Relaxed structures from a DFT study of these cases:
- bis(tert-butylimido)bis(dimethylamido)molybdenum adsorbed on a full inhibitor layer of ethanol (bound by EtOH → C2H5O* + ½ H2; 5.9 per nm²) on bare Mo(110)
- the reaction [C2H5O]* + Mo(NtBu)2(NMe2)2 → NMe2* + [C2H5O]Mo(NtBu)2(NMe2) (Mo(NtBu)2(NMe2)2 = bis(tert-butylimido)bis(dimethylamido)molybdenum) at a full inhibitor layer of ethanol (bound by EtOH → C2H5O* + ½ H2; 5.9 per nm²) on bare Mo(110)
- the reaction Mo(NtBu)2(NMe2)2 → Mo(NtBu)2(NMe2)* + NMe2* (Mo(NtBu)2(NMe2)2 = bis(tert-butylimido)bis(dimethylamido)molybdenum) at a full inhibitor layer of ethanol (bound by EtOH → C2H5O* + ½ H2; 5.9 per nm²) on bare Mo(110)
- the reaction Mo(NtBu)2(NMe2)2 → Mo(NtBu)(NMe2)2* + NtBu* (Mo(NtBu)2(NMe2)2 = bis(tert-butylimido)bis(dimethylamido)molybdenum) at a full inhibitor layer of ethanol (bound by EtOH → C2H5O* + ½ H2; 5.9 per nm²) on bare Mo(110)
- bis(tert-butylimido)bis(dimethylamido)molybdenum adsorbed on a full inhibitor layer of ethanol (bound by EtOH → C2H5O* + ½ H2; 5.9 per nm²), less one molecule per cell, on bare Mo(110)
- the reaction Mo(NtBu)2(NMe2)2 → Mo(NtBu)2(NMe2)* + NMe2* (Mo(NtBu)2(NMe2)2 = bis(tert-butylimido)bis(dimethylamido)molybdenum) at a full inhibitor layer of ethanol (bound by EtOH → C2H5O* + ½ H2; 5.9 per nm²), less one molecule per cell, on bare Mo(110)
- the reaction [C2H5O]* + Mo(NtBu)2(NMe2)2 → NMe2* + [C2H5O]Mo(NtBu)2(NMe2) (Mo(NtBu)2(NMe2)2 = bis(tert-butylimido)bis(dimethylamido)molybdenum) at a full inhibitor layer of ethanol (bound by EtOH → C2H5O* + ½ H2; 5.9 per nm²), less one molecule per cell, on bare Mo(110)
- the reaction Mo(NtBu)2(NMe2)2 → Mo(NtBu)(NMe2)2* + NtBu* (Mo(NtBu)2(NMe2)2 = bis(tert-butylimido)bis(dimethylamido)molybdenum) at a full inhibitor layer of ethanol (bound by EtOH → C2H5O* + ½ H2; 5.9 per nm²), less one molecule per cell, on bare Mo(110)

They can include metastable forms and reference structures, such as a clean host or a free molecule. Learned potentials proposed many of the starting structures, and made any amorphous part.

A slab (C30H75Mo89N4O9), relaxed in r2SCAN+rVV10 with the first 44 atoms held:
207
Lattice="12.9631 0 0 -6.1003 11.8623 0 0 0 32.5" pbc="T T F"
Mo 6.482 0 6
Mo 9.15 0.539 6
Mo 11.819 1.078 6
Mo 1.525 1.618 6
Mo 4.194 2.157 6
Mo 6.863 2.696 6
Mo 9.532 3.235 6
Mo -0.762 3.774 6
Mo 1.906 4.314 6
Mo 4.575 4.853 6
Mo 7.244 5.392 6
Mo -3.05 5.931 6
Mo -0.381 6.47 6
Mo 2.288 7.01 6
Mo 4.957 7.549 6
Mo 7.625 8.088 6
Mo -2.669 8.627 6
Mo 0 9.166 6
Mo 2.669 9.706 6
Mo 5.338 10.245 6
Mo -4.957 10.784 6
Mo -2.288 11.323 6
Mo 0 0 8.223
Mo 2.669 0.539 8.223
Mo 5.338 1.078 8.223
Mo 8.007 1.618 8.223
Mo 10.676 2.157 8.223
Mo 0.381 2.696 8.223
Mo 3.05 3.235 8.223
Mo 5.719 3.774 8.223
Mo 8.388 4.314 8.223
Mo -1.906 4.853 8.223
Mo 0.763 5.392 8.223
Mo 3.431 5.931 8.223
Mo 6.1 6.47 8.223
Mo 8.769 7.01 8.223
Mo -1.525 7.549 8.223
Mo 1.144 8.088 8.223
Mo 3.813 8.627 8.223
Mo 6.482 9.166 8.223
Mo -3.813 9.706 8.223
Mo -1.144 10.245 8.223
Mo 1.525 10.784 8.223
Mo 4.194 11.323 8.223
Mo 4.187 2.166 10.448
Mo 9.541 3.214 10.442
Mo 4.576 4.871 10.442
Mo 7.263 5.401 10.447
Mo -2.681 8.629 10.419
Mo 2.681 9.723 10.437
Mo -4.972 10.772 10.443
Mo 6.495 -0.001 10.464
Mo 9.157 0.532 10.473
Mo 11.828 1.066 10.46
Mo 1.53 1.608 10.451
Mo 6.871 2.694 10.453
Mo -0.738 3.788 10.456
Mo 1.894 4.306 10.46
Mo 9.906 5.937 10.465
Mo -0.374 6.485 10.455
Mo 2.273 7.001 10.489
Mo 4.944 7.553 10.461
Mo 7.608 8.074 10.508
Mo 0.011 9.168 10.477
Mo 5.326 10.246 10.472
Mo -2.263 11.341 10.468
Mo 5.742 3.741 12.529
Mo -1.934 4.895 12.493
Mo 0.02 0.107 12.631
Mo 2.567 0.476 12.592
Mo 7.973 1.661 12.596
Mo 10.639 2.266 12.585
Mo 3.147 3.222 12.585
Mo 3.414 5.814 12.59
Mo -1.518 7.525 12.64
Mo 1.203 8.117 12.573
Mo 3.86 8.566 12.65
Mo 6.536 9.142 12.594
Mo -3.729 9.766 12.587
Mo -1.202 10.19 12.577
Mo 5.41 1.122 12.737
Mo 0.272 2.705 12.653
Mo 8.311 4.378 12.721
Mo 6.1 6.383 12.719
Mo 8.875 7.072 12.702
Mo 1.585 10.832 12.653
Mo 4.173 11.2 12.655
Mo 0.799 5.346 12.8
O 3.556 1.596 14.075
O 9.083 2.641 14.131
O 7.754 5.971 14.145
O 4.467 6.905 14.084
O 0.059 7.112 14.104
O 8.088 8.868 14.145
O -0.145 11.305 14.06
O 5.705 11.241 14.24
O 0.545 3.946 14.407
H -1.355 3.53 15.089
H -4.736 10.608 15.217
H 11.5 1.136 15.263
H 9.283 1.074 15.408
C 3.149 1.588 15.45
C -0.428 4.012 15.439
C -4.79 9.53 15.421
C 11.844 0.111 15.459
H 2.055 1.64 15.459
C 9.074 2.145 15.474
C 4.368 6.585 15.478
C -0.152 7.481 15.472
H -0.362 8.555 15.492
C -0.241 11.24 15.49
H 6.939 2.013 15.558
H 9.496 4.616 15.579
H -0.674 5.058 15.641
C 7.84 5.974 15.569
H -2.699 9.122 15.589
H 1.396 9.851 15.614
H 3.406 3.695 15.73
H 5.087 5.788 15.689
H 3.37 6.176 15.654
H -3.007 6.307 15.664
H -1.067 10.567 15.748
H -0.073 0.195 15.781
H -1.053 6.97 15.827
H 5.599 0.374 15.857
H 3.445 0.63 15.893
H 7.088 5.27 15.942
H 7.571 6.975 15.92
H 1.838 11.526 15.905
H 9.901 2.614 16.023
C 9.225 5.577 16.016
H 1.912 7.696 15.987
H 3.909 8.601 16.049
H 7.24 9.341 15.962
H 5.623 8.201 16.112
C 1.066 10.78 16.086
H 3.929 11.052 16.146
C 7.761 2.379 16.179
H 4.833 2.741 16.168
C 3.74 2.763 16.194
C -3.587 9.099 16.228
H 1.256 6.079 16.295
C 1.036 7.148 16.335
C 4.622 7.814 16.309
H 7.587 3.435 16.378
H 0.266 2.286 16.538
C 4.916 11.31 16.536
H -3.698 8.092 16.628
C 0.061 3.344 16.708
H 5.386 10.392 16.888
H 7.759 1.841 17.132
H 0.976 3.817 17.071
H 9.278 5.502 17.104
H -3.439 9.778 17.074
H 3.412 2.748 17.237
H 0.97 10.621 17.162
H 10.895 0.12 17.391
H 0.837 7.43 17.373
H 4.533 7.592 17.376
H -0.702 3.422 17.49
H -4.975 11.471 17.597
H 4.748 0.087 18.079
H -2.118 7.49 18.19
H 6.997 9.245 18.205
H 6.231 0.906 18.605
C -4.963 11.727 18.668
H -1.447 5.952 18.77
H 0.22 0.436 18.87
H 1.995 0.509 18.86
C 5.23 0.596 18.916
H -0.385 9.77 18.939
H 8.519 6.64 18.957
C -1.703 6.976 19.059
H 4.65 1.488 19.156
C 6.971 9.627 19.237
H -0.789 7.489 19.36
H 6.002 10.125 19.38
N -4.896 10.538 19.49
H 9.251 5.148 19.585
H 1.072 10.566 19.575
C 8.997 6.184 19.826
C 0.039 10.288 19.801
H 7.015 8.77 19.912
C -0.797 11.526 20.13
C -2.711 6.978 20.214
N -3.115 8.322 20.517
N -2.143 11.143 20.464
H 8.281 6.184 20.65
H 0.037 9.599 20.647
Mo -3.471 10.025 20.746
H 6.924 0.736 21.098
C 5.908 0.406 21.327
H -1.766 5.331 21.266
C -2.07 6.362 21.463
H 5.304 1.28 21.575
H -1.19 6.937 21.756
H -0.159 11.613 22.2
H -2.776 6.365 22.295
N -4.04 10.242 22.617
H 2.684 0.376 22.733
H 8.272 8.266 22.864
C -3.9 11.483 23.35
C -4.626 9.195 23.427
H 1.22 0.007 23.664
H 7.326 9.47 23.759
H -4.024 9.013 24.33
H -3.298 11.336 24.258

A slab (C30H75Mo89N4O9), relaxed in r2SCAN+rVV10 with the first 44 atoms held:
207
Lattice="12.9631 0 0 -6.1003 11.8623 0 0 0 32.5" pbc="T T F"
Mo 6.482 0 6
Mo 9.15 0.539 6
Mo 11.819 1.078 6
Mo 1.525 1.618 6
Mo 4.194 2.157 6
Mo 6.863 2.696 6
Mo 9.532 3.235 6
Mo -0.762 3.774 6
Mo 1.906 4.314 6
Mo 4.575 4.853 6
Mo 7.244 5.392 6
Mo -3.05 5.931 6
Mo -0.381 6.47 6
Mo 2.288 7.01 6
Mo 4.957 7.549 6
Mo 7.625 8.088 6
Mo -2.669 8.627 6
Mo 0 9.166 6
Mo 2.669 9.706 6
Mo 5.338 10.245 6
Mo -4.957 10.784 6
Mo -2.288 11.323 6
Mo 0 0 8.223
Mo 2.669 0.539 8.223
Mo 5.338 1.078 8.223
Mo 8.007 1.618 8.223
Mo 10.676 2.157 8.223
Mo 0.381 2.696 8.223
Mo 3.05 3.235 8.223
Mo 5.719 3.774 8.223
Mo 8.388 4.314 8.223
Mo -1.906 4.853 8.223
Mo 0.763 5.392 8.223
Mo 3.431 5.931 8.223
Mo 6.1 6.47 8.223
Mo 8.769 7.01 8.223
Mo -1.525 7.549 8.223
Mo 1.144 8.088 8.223
Mo 3.813 8.627 8.223
Mo 6.482 9.166 8.223
Mo -3.813 9.706 8.223
Mo -1.144 10.245 8.223
Mo 1.525 10.784 8.223
Mo 4.194 11.323 8.223
Mo 1.531 1.609 10.45
Mo 4.189 2.167 10.448
Mo 9.542 3.21 10.434
Mo 4.574 4.871 10.438
Mo -2.687 8.621 10.427
Mo 2.681 9.722 10.435
Mo 6.498 0.002 10.466
Mo 9.157 0.536 10.472
Mo 11.83 1.065 10.458
Mo 6.87 2.691 10.454
Mo -0.739 3.784 10.458
Mo 1.89 4.306 10.458
Mo 7.268 5.402 10.452
Mo 9.908 5.932 10.456
Mo -0.378 6.485 10.457
Mo 2.269 7.002 10.485
Mo 4.945 7.553 10.459
Mo 7.607 8.071 10.514
Mo 0.007 9.166 10.477
Mo 5.323 10.244 10.469
Mo -4.971 10.773 10.45
Mo -2.263 11.343 10.467
Mo 5.735 3.734 12.524
Mo -1.954 4.891 12.496
Mo 0.03 0.101 12.624
Mo 2.573 0.483 12.599
Mo 7.981 1.671 12.613
Mo 10.634 2.263 12.589
Mo 3.143 3.22 12.58
Mo 3.405 5.813 12.59
Mo -1.534 7.516 12.642
Mo 1.2 8.116 12.569
Mo 3.846 8.549 12.645
Mo 6.504 9.152 12.618
Mo -3.727 9.787 12.59
Mo -1.198 10.192 12.571
Mo 1.588 10.836 12.645
Mo 4.173 11.203 12.641
Mo 5.414 1.124 12.739
Mo 0.272 2.7 12.659
Mo 8.328 4.381 12.689
Mo 6.06 6.398 12.708
Mo 8.865 7.08 12.732
Mo 0.794 5.342 12.795
O 3.573 1.604 14.078
O 7.703 5.914 14.125
O 4.442 6.886 14.105
O 0.053 7.107 14.09
O 8.135 8.75 14.075
O -0.127 11.296 14.053
O 9.103 2.604 14.175
O 5.751 11.135 14.211
O 0.547 3.942 14.41
H -1.356 3.521 15.075
H 11.671 1.019 15.272
H 9.409 0.978 15.353
C -0.428 3.993 15.439
C 5.863 11.838 15.448
H 2.114 1.648 15.507
C 3.209 1.66 15.462
C 9.191 2.042 15.487
C 7.666 5.629 15.524
C 4.326 6.549 15.493
C -0.171 7.449 15.462
H -0.389 8.52 15.501
C 8.116 9.03 15.483
H -3.273 10.482 15.502
C -0.203 11.209 15.482
H 3.346 3.791 15.594
H 7.102 4.698 15.635
H 9.616 4.732 15.576
H 1.389 9.768 15.589
H 7.057 1.98 15.711
H -0.674 5.037 15.658
H 5.027 5.736 15.702
H 3.32 6.157 15.657
H 7.328 9.768 15.651
H -1.035 10.545 15.741
H -6.04 11.86 15.74
H -1.073 6.924 15.796
H -2.727 8.822 15.776
H 5.661 0.342 15.866
H 9.601 6.454 15.95
H 1.895 11.427 15.853
H 3.579 0.757 15.959
H 10.049 2.497 16.001
H 4.844 2.95 16.033
H 7.099 6.418 16.027
H 1.891 7.658 15.967
H 7.837 8.112 16.003
C -3.522 9.538 15.996
C 3.753 2.914 16.106
C 9.059 5.517 16.092
H 3.888 8.562 16.087
C 1.1 10.711 16.057
H 5.596 8.147 16.154
H 4.021 10.99 16.157
C 7.937 2.21 16.318
H 1.24 6.04 16.269
C 1.019 7.108 16.32
C 4.591 7.765 16.341
H 0.251 2.247 16.517
C 5.02 11.212 16.538
H 7.833 3.218 16.714
C 0.052 3.304 16.701
H 5.454 10.281 16.902
H 0.97 3.766 17.071
H -3.573 9.694 17.08
H 1.017 10.566 17.138
H 7.972 1.519 17.166
H 3.465 2.955 17.16
H 9.021 5.288 17.161
H 11.029 0.037 17.384
H 0.832 7.383 17.361
H 4.493 7.531 17.405
H -0.712 3.379 17.482
H -5.09 11.464 17.79
H -2.833 7.426 18.022
H -1.44 11.506 17.991
H 7.143 9.143 18.082
H -1.41 6.377 18.172
H 5.846 0.935 18.285
H -1.264 8.133 18.415
C -1.907 7.265 18.574
C 4.941 0.455 18.666
H 4.136 1.19 18.67
C -5.092 11.583 18.885
H 0.027 0.134 19.161
H 1.775 0.444 19.155
C 7.133 9.316 19.168
H 6.114 9.634 19.436
H -0.032 9.925 19.382
N -4.852 10.316 19.544
H 8.919 5.988 19.721
H 7.338 8.369 19.667
H 1.141 11.207 19.751
H 10.353 4.96 19.908
C -2.209 7.091 20.065
C 0.204 10.742 20.068
C -0.934 11.766 20.077
C 9.855 5.864 20.268
H -0.37 6.034 20.521
N -2.916 8.254 20.529
N -2.158 11.143 20.501
H 6.414 1.555 20.735
H -0.268 7.796 20.713
Mo -3.386 9.925 20.803
C -0.908 6.925 20.855
C 5.497 1.047 21.043
H 4.684 1.775 21.058
H 0.342 10.322 21.066
H 9.621 5.735 21.326
H -1.122 6.825 21.921
H 5.635 0.661 22.054
N -3.939 10.082 22.683
H 2.606 0.265 22.8
H 8.57 8.053 22.931
C -3.91 11.331 23.415
C -4.421 8.984 23.494
H -4.92 11.63 23.73
H 7.509 9.158 23.825
H -3.297 11.237 24.324
H -3.803 8.865 24.396

A slab (C18H45Mo88O9), relaxed in r2SCAN+rVV10 with the first 44 atoms held:
160
Lattice="12.9631 0 0 -6.1003 11.8623 0 0 0 25" pbc="T T F"
Mo 6.482 0 6
Mo 9.15 0.539 6
Mo 11.819 1.078 6
Mo 1.525 1.618 6
Mo 4.194 2.157 6
Mo 6.863 2.696 6
Mo 9.532 3.235 6
Mo -0.762 3.774 6
Mo 1.906 4.314 6
Mo 4.575 4.853 6
Mo 7.244 5.392 6
Mo -3.05 5.931 6
Mo -0.381 6.47 6
Mo 2.288 7.01 6
Mo 4.957 7.549 6
Mo 7.625 8.088 6
Mo -2.669 8.627 6
Mo 0 9.166 6
Mo 2.669 9.706 6
Mo 5.338 10.245 6
Mo -4.957 10.784 6
Mo -2.288 11.323 6
Mo 0 0 8.223
Mo 2.669 0.539 8.223
Mo 5.338 1.078 8.223
Mo 8.007 1.618 8.223
Mo 10.676 2.157 8.223
Mo 0.381 2.696 8.223
Mo 3.05 3.235 8.223
Mo 5.719 3.774 8.223
Mo 8.388 4.314 8.223
Mo -1.906 4.853 8.223
Mo 0.763 5.392 8.223
Mo 3.431 5.931 8.223
Mo 6.1 6.47 8.223
Mo 8.769 7.01 8.223
Mo -1.525 7.549 8.223
Mo 1.144 8.088 8.223
Mo 3.813 8.627 8.223
Mo 6.482 9.166 8.223
Mo -3.813 9.706 8.223
Mo -1.144 10.245 8.223
Mo 1.525 10.784 8.223
Mo 4.194 11.323 8.223
Mo 11.813 1.066 10.442
Mo 7.27 5.406 10.438
Mo -2.281 11.344 10.432
Mo 0.38 11.854 10.443
Mo 9.164 0.547 10.456
Mo 1.544 1.64 10.456
Mo 4.2 2.166 10.463
Mo 6.88 2.7 10.454
Mo 9.542 3.239 10.491
Mo -0.752 3.789 10.47
Mo 1.893 4.308 10.469
Mo 4.579 4.851 10.45
Mo 9.898 5.922 10.466
Mo -0.363 6.488 10.455
Mo 2.272 7.004 10.476
Mo 4.962 7.565 10.454
Mo 7.611 8.101 10.461
Mo -2.684 8.628 10.452
Mo 0.007 9.187 10.457
Mo 2.651 9.707 10.46
Mo 5.318 10.247 10.468
Mo -4.979 10.764 10.466
Mo 3.454 5.842 12.538
Mo -1.541 7.562 12.48
Mo 0.065 0.077 12.573
Mo 2.629 0.465 12.594
Mo 5.355 1.168 12.605
Mo 7.947 1.557 12.59
Mo 10.672 2.218 12.615
Mo 0.26 2.658 12.59
Mo 5.766 3.83 12.555
Mo -1.897 4.984 12.627
Mo 6.077 6.498 12.619
Mo 3.876 8.57 12.611
Mo -3.655 9.794 12.605
Mo -1.106 10.209 12.615
Mo 1.639 10.823 12.596
Mo 4.241 11.169 12.648
Mo 3.095 3.302 12.721
Mo 8.358 4.319 12.7
Mo 0.711 5.432 12.744
Mo 8.618 7.019 12.738
Mo 1.17 8.042 12.759
Mo 6.608 9.181 12.806
O 4.449 6.956 14.039
O 3.715 1.508 14.084
O 9.005 2.626 14.101
O 1.306 3.715 14.081
O 0.515 9.799 14.083
O 9.353 5.513 14.167
O 8.313 8.738 14.158
O 5.927 10.939 14.178
O 0.971 6.743 14.477
H -0.722 7.782 15.02
H 7.71 1.418 15.148
H -0.839 6.036 15.166
H 12.046 0.77 15.323
C -0.161 6.885 15.328
C 8.529 2.12 15.365
C 4.193 6.65 15.414
C 6.311 11.605 15.398
H -5.556 11.675 15.414
H 3.784 0.038 15.507
H 9.964 0.575 15.498
C 3.722 1.134 15.464
C 1.005 3.48 15.462
H 7.991 4.792 15.525
C 8.885 5.423 15.525
H -2.378 9.414 15.518
C 0.586 10.13 15.475
H 2.676 10.605 15.509
H 0.901 2.396 15.599
H 4.431 5.59 15.559
H 3.12 6.797 15.577
C -4.474 8.978 15.557
H 0.27 11.175 15.574
H 0.027 3.931 15.67
H -4.733 10.019 15.749
H 5.827 1.372 15.792
H 8.555 6.416 15.837
H -2.746 7.706 15.766
H 2.323 8.914 15.834
H 2.766 1.431 15.909
H 8.098 2.946 15.935
H 10.484 4.07 15.948
C -3.061 8.72 16.015
H -0.137 9.509 16.013
C 1.981 9.934 16.019
C 9.607 1.397 16.119
H 4.909 2.844 16.056
H 3.051 3.635 16.084
H 7.78 8.342 16.097
H 4.833 8.577 16.057
C 4.89 1.761 16.192
H 6.077 7.32 16.172
H 2.129 5.124 16.251
C 5.015 7.533 16.31
H 10.451 2.044 16.359
C 2.079 4.044 16.356
C 9.958 4.887 16.445
H 4.721 10.77 16.6
H -2.276 5.653 16.705
C 5.798 10.935 16.651
C 0.195 6.976 16.803
H 6.283 9.978 16.834
H 9.204 0.983 17.047
H 1.02 7.668 16.972
H -2.994 8.855 17.098
H 2.002 10.133 17.094
H 0.474 6.004 17.21
H 4.837 1.535 17.26
H 1.875 3.794 17.401
H 9.517 4.51 17.371
H -0.668 7.338 17.369
H 4.756 7.372 17.36
H 5.999 11.588 17.506

A slab (C30H75Mo89N4O9), relaxed in r2SCAN+rVV10 with the first 44 atoms held:
207
Lattice="12.9631 0 0 -6.1003 11.8623 0 0 0 32.5" pbc="T T F"
Mo 6.482 0 6
Mo 9.15 0.539 6
Mo 11.819 1.078 6
Mo 1.525 1.618 6
Mo 4.194 2.157 6
Mo 6.863 2.696 6
Mo 9.532 3.235 6
Mo -0.762 3.774 6
Mo 1.906 4.314 6
Mo 4.575 4.853 6
Mo 7.244 5.392 6
Mo -3.05 5.931 6
Mo -0.381 6.47 6
Mo 2.288 7.01 6
Mo 4.957 7.549 6
Mo 7.625 8.088 6
Mo -2.669 8.627 6
Mo 0 9.166 6
Mo 2.669 9.706 6
Mo 5.338 10.245 6
Mo -4.957 10.784 6
Mo -2.288 11.323 6
Mo 0 0 8.223
Mo 2.669 0.539 8.223
Mo 5.338 1.078 8.223
Mo 8.007 1.618 8.223
Mo 10.676 2.157 8.223
Mo 0.381 2.696 8.223
Mo 3.05 3.235 8.223
Mo 5.719 3.774 8.223
Mo 8.388 4.314 8.223
Mo -1.906 4.853 8.223
Mo 0.763 5.392 8.223
Mo 3.431 5.931 8.223
Mo 6.1 6.47 8.223
Mo 8.769 7.01 8.223
Mo -1.525 7.549 8.223
Mo 1.144 8.088 8.223
Mo 3.813 8.627 8.223
Mo 6.482 9.166 8.223
Mo -3.813 9.706 8.223
Mo -1.144 10.245 8.223
Mo 1.525 10.784 8.223
Mo 4.194 11.323 8.223
Mo 4.197 2.163 10.447
Mo -0.745 3.785 10.449
Mo -0.372 6.481 10.434
Mo 4.945 7.562 10.44
Mo -2.676 8.628 10.438
Mo 0.03 9.191 10.448
Mo 2.684 9.728 10.429
Mo -4.965 10.78 10.446
Mo 0.391 11.858 10.448
Mo 9.153 0.542 10.477
Mo 11.807 1.065 10.456
Mo 1.536 1.627 10.462
Mo 6.886 2.706 10.472
Mo 9.543 3.238 10.473
Mo 1.897 4.308 10.483
Mo 4.594 4.863 10.457
Mo 7.26 5.404 10.499
Mo 9.897 5.914 10.462
Mo 2.275 6.999 10.48
Mo 7.603 8.083 10.496
Mo 5.335 10.258 10.47
Mo -2.258 11.345 10.456
Mo 5.683 3.712 12.539
Mo 3.459 5.849 12.531
Mo -1.498 7.642 12.495
Mo 0.016 0.089 12.624
Mo 2.601 0.469 12.587
Mo 7.99 1.611 12.572
Mo 10.645 2.28 12.6
Mo 0.25 2.66 12.581
Mo -1.904 4.987 12.602
Mo 1.217 8.045 12.601
Mo 3.89 8.618 12.602
Mo 6.592 9.081 12.596
Mo -3.702 9.817 12.593
Mo -1.129 10.2 12.582
Mo 1.615 10.823 12.62
Mo 5.348 1.152 12.691
Mo 3.026 3.321 12.679
Mo 8.864 7.051 12.721
Mo 4.22 11.205 12.676
Mo 0.631 5.449 12.776
Mo 6.109 6.401 12.788
Mo 8.306 4.408 12.892
O 8.962 2.687 14.131
O 1.338 3.707 14.063
O 4.299 7.053 14.08
O 8.193 8.8 14.096
O 0.009 11.219 14.101
O 3.67 1.434 14.153
O 9.658 5.441 14.208
O 5.776 11.275 14.305
N 6.754 5.084 14.441
O 0.815 6.981 14.436
H 5.709 3.215 14.638
H -1.202 6.943 14.934
H -0.422 8.514 15.023
H 7.995 6.686 15.089
H 7.409 1.82 15.165
C 5.838 4.194 15.155
C -0.268 7.451 15.238
H 11.736 1.198 15.336
H 4.851 4.635 15.305
C 7.043 6.219 15.316
H 6.267 6.989 15.291
H -2.605 9.62 15.286
C 12.196 0.208 15.449
H 0.318 0.386 15.446
C 3.543 0.821 15.444
C 8.376 2.296 15.392
H 2.779 7.109 15.442
H 1.49 9.267 15.412
H 4.087 9.319 15.354
H 2.325 10.807 15.432
H -2.129 11.685 15.378
H 9.593 0.561 15.489
C 1.254 3.365 15.454
H 10.965 3.46 15.487
H -1.002 4.904 15.487
C 3.868 7.183 15.453
C -4.698 9.245 15.461
H -5.045 10.28 15.468
C 0.187 10.999 15.513
H 1.73 2.395 15.582
C 9.862 5.295 15.629
H 2.477 0.676 15.659
H 0.199 3.244 15.703
C 1.467 10.27 15.838
C -1.894 4.453 15.926
H -0.673 10.441 15.898
H 6.29 0.113 16.004
H 8.165 3.194 15.975
H 1.51 5.403 16.046
H 4.271 6.346 16.032
C 4.316 8.498 16.042
C -3.292 9.157 16.002
H 6.25 3.941 16.146
H 8.967 4.872 16.086
H -2.979 6.293 16.06
H -2.98 8.123 16.144
H 7.577 8.641 16.062
C 9.253 1.352 16.157
H 2.979 4.444 16.178
H 5.388 8.522 16.242
C 1.897 4.422 16.313
H 5.26 1.779 16.353
H 7.094 5.866 16.411
C 4.196 1.63 16.541
H 10.12 1.854 16.579
H 3.737 2.611 16.645
C -0.054 7.283 16.735
H 4.644 11.17 16.79
C 5.703 11.422 16.762
H 1.58 10.199 16.924
H 6.27 10.51 16.941
H 8.688 0.902 16.977
H -1.759 4.364 17.007
H 0.931 7.655 17.023
H 3.794 8.682 16.984
H -3.219 9.675 16.961
H -0.14 6.248 17.064
H -0.805 7.869 17.273
H 1.683 4.229 17.367
H 4.094 1.104 17.494
H 12.012 0.254 17.582
H 7.95 9.398 18.287
H 3.148 6.083 18.392
H 10.127 2.8 18.524
H -3.032 7.791 18.63
Mo 6.893 5.322 18.747
H 4.53 7.139 18.748
H 3.403 3.647 18.788
N 4.938 5.088 18.898
C 4.032 6.214 19.033
H 8.148 1.33 19.181
H 5.003 3.018 19.231
N 7.472 6.93 19.165
N 7.843 3.956 19.318
C 4.319 3.857 19.355
C 7.734 9.323 19.353
C 10.144 3.213 19.533
H 10.502 4.244 19.477
H 6.659 9.45 19.491
C -3.277 7.771 19.693
C 8.177 7.955 19.886
H -4.71 10.133 19.872
H 10.842 2.629 20.139
C 8.738 3.181 20.138
H 3.676 6.315 20.069
H -2.968 6.803 20.093
C 8.221 1.738 20.19
H -2.714 8.559 20.201
H 4.039 3.927 20.416
H 7.228 1.712 20.643
H 8.89 1.104 20.777
C 7.819 7.847 21.373
H 9.17 4.787 21.52
H 6.743 7.971 21.509
C 8.772 3.772 21.551
H 8.099 6.865 21.756
H 7.764 3.813 21.967
H 8.337 8.616 21.951
H 9.402 3.166 22.206
